Relaxed surfaces of MnZnBi (P21/m)

Miller indices refer to the conventional cell with roughly a = 4.4 Å, b = 4.3 Å, c = 6.3 Å, beta = 91.8°. A slab's termination, or an adsorbate's site, needn't be the most stable one. Unless it was free, the lattice is the bulk crystal's, which may come from another functional.

A (001) slab (8 Bi, 8 Mn and 8 Zn atoms), relaxed in RPBE:
24
Lattice="4.3466 0 0 0 8.8612 0 0 0 25.0934" pbc="T T F"
Bi 3.26 0.904 7.137
Bi 3.26 5.335 7.137
Zn 1.087 3.269 7.716
Zn 1.087 7.7 7.716
Mn 1.087 1.097 9.181
Mn 3.26 3.199 9.212
Mn 1.087 5.527 9.181
Mn 3.26 7.63 9.212
Zn 3.26 1.045 10.77
Zn 3.26 5.476 10.77
Bi 1.087 3.389 11.215
Bi 1.087 7.819 11.215
Bi 3.26 1.042 13.879
Bi 3.26 5.472 13.879
Zn 1.087 3.385 14.323
Zn 1.087 7.816 14.323
Mn 1.087 1.231 15.881
Mn 3.26 3.334 15.912
Mn 1.087 5.662 15.881
Mn 3.26 7.765 15.912
Zn 3.26 1.161 17.377
Zn 3.26 5.592 17.377
Bi 1.087 3.526 17.956
Bi 1.087 7.957 17.956

A (001) slab with O added as an adsorbate (16 Bi, 16 Mn, 1 O and 16 Zn atoms, net moment 0.1 μB), relaxed in RPBE with the first 32 atoms held:
49
Lattice="8.6931 0 0 0 8.8612 0 0 0 25.0934" pbc="T T F"
Bi 3.26 0.904 5.887
Bi 7.606 0.904 5.887
Bi 3.26 5.335 5.887
Bi 7.606 5.335 5.887
Zn 1.087 3.269 6.466
Zn 5.433 3.269 6.466
Zn 1.087 7.7 6.466
Zn 5.433 7.7 6.466
Mn 1.087 1.097 7.931
Mn 5.433 1.097 7.931
Mn 1.087 5.527 7.931
Mn 5.433 5.527 7.931
Mn 3.26 3.199 7.962
Mn 7.606 3.199 7.962
Mn 3.26 7.63 7.962
Mn 7.606 7.63 7.962
Zn 3.26 1.045 9.52
Zn 7.606 1.045 9.52
Zn 3.26 5.476 9.52
Zn 7.606 5.476 9.52
Bi 1.087 3.389 9.965
Bi 5.433 3.389 9.965
Bi 1.087 7.819 9.965
Bi 5.433 7.819 9.965
Bi 3.26 1.042 12.629
Bi 7.606 1.042 12.629
Bi 3.26 5.472 12.629
Bi 7.606 5.472 12.629
Zn 1.087 3.385 13.073
Zn 5.433 3.385 13.073
Zn 1.087 7.816 13.073
Zn 5.433 7.816 13.073
Mn 5.376 1.216 14.623
Mn 3.28 3.26 14.644
Mn 7.597 3.421 14.622
Mn 5.488 5.644 14.586
Mn 3.286 7.729 14.65
Mn 0.987 1.172 14.705
Mn 1.122 5.66 14.685
Mn 7.675 7.852 14.75
O 8.664 0.096 16.072
Zn 3.353 5.514 16.094
Zn 3.223 1.128 16.185
Zn 7.645 5.634 16.172
Zn 7.324 1.494 16.321
Bi 1.106 3.518 16.699
Bi 5.394 3.582 16.75
Bi 5.4 7.873 16.705
Bi 1.721 7.653 17.071

A (001) slab with O added as an adsorbate (16 Bi, 16 Mn, 1 O and 16 Zn atoms, net moment 0.2 μB), relaxed in RPBE with the first 32 atoms held:
49
Lattice="8.6931 0 0 0 8.8612 0 0 0 25.0934" pbc="T T F"
Bi 3.26 0.904 5.887
Bi 7.606 0.904 5.887
Bi 3.26 5.335 5.887
Bi 7.606 5.335 5.887
Zn 1.087 3.269 6.466
Zn 5.433 3.269 6.466
Zn 1.087 7.7 6.466
Zn 5.433 7.7 6.466
Mn 1.087 1.097 7.931
Mn 5.433 1.097 7.931
Mn 1.087 5.527 7.931
Mn 5.433 5.527 7.931
Mn 3.26 3.199 7.962
Mn 7.606 3.199 7.962
Mn 3.26 7.63 7.962
Mn 7.606 7.63 7.962
Zn 3.26 1.045 9.52
Zn 7.606 1.045 9.52
Zn 3.26 5.476 9.52
Zn 7.606 5.476 9.52
Bi 1.087 3.389 9.965
Bi 5.433 3.389 9.965
Bi 1.087 7.819 9.965
Bi 5.433 7.819 9.965
Bi 3.26 1.042 12.629
Bi 7.606 1.042 12.629
Bi 3.26 5.472 12.629
Bi 7.606 5.472 12.629
Zn 1.087 3.385 13.073
Zn 5.433 3.385 13.073
Zn 1.087 7.816 13.073
Zn 5.433 7.816 13.073
Mn 5.433 1.243 14.64
Mn 1.087 5.665 14.614
Mn 5.433 5.683 14.565
Mn 1.087 1.204 14.718
Mn 3.258 3.318 14.657
Mn 7.608 3.318 14.657
Mn 3.248 7.751 14.653
Mn 7.619 7.751 14.653
Zn 3.201 5.588 16.125
Zn 7.665 5.588 16.125
Zn 3.307 1.161 16.224
Zn 7.559 1.161 16.224
O 5.433 0.732 16.553
Bi 1.087 3.54 16.715
Bi 5.433 3.683 16.713
Bi 1.087 7.907 16.75
Bi 5.433 7.257 17.004

A (001) slab (16 Bi, 16 Mn and 16 Zn atoms), relaxed in RPBE with the first 32 atoms held:
48
Lattice="8.6931 0 0 0 8.8612 0 0 0 25.0934" pbc="T T F"
Bi 3.26 0.904 5.887
Bi 7.606 0.904 5.887
Bi 3.26 5.335 5.887
Bi 7.606 5.335 5.887
Zn 1.087 3.269 6.466
Zn 5.433 3.269 6.466
Zn 1.087 7.7 6.466
Zn 5.433 7.7 6.466
Mn 1.087 1.097 7.931
Mn 5.433 1.097 7.931
Mn 1.087 5.527 7.931
Mn 5.433 5.527 7.931
Mn 3.26 3.199 7.962
Mn 7.606 3.199 7.962
Mn 3.26 7.63 7.962
Mn 7.606 7.63 7.962
Zn 3.26 1.045 9.52
Zn 7.606 1.045 9.52
Zn 3.26 5.476 9.52
Zn 7.606 5.476 9.52
Bi 1.087 3.389 9.965
Bi 5.433 3.389 9.965
Bi 1.087 7.819 9.965
Bi 5.433 7.819 9.965
Bi 3.26 1.042 12.629
Bi 7.606 1.042 12.629
Bi 3.26 5.472 12.629
Bi 7.606 5.472 12.629
Zn 1.087 3.385 13.073
Zn 5.433 3.385 13.073
Zn 1.087 7.816 13.073
Zn 5.433 7.816 13.073
Mn 1.087 1.236 14.624
Mn 5.432 1.236 14.624
Mn 1.086 5.667 14.623
Mn 5.432 5.666 14.623
Mn 3.259 3.33 14.662
Mn 7.606 3.33 14.663
Mn 3.26 7.762 14.662
Mn 7.606 7.76 14.662
Zn 3.259 1.163 16.121
Zn 7.606 1.161 16.12
Zn 3.259 5.592 16.12
Zn 7.605 5.593 16.12
Bi 1.086 3.525 16.702
Bi 5.433 3.525 16.702
Bi 1.087 7.955 16.701
Bi 5.433 7.955 16.702
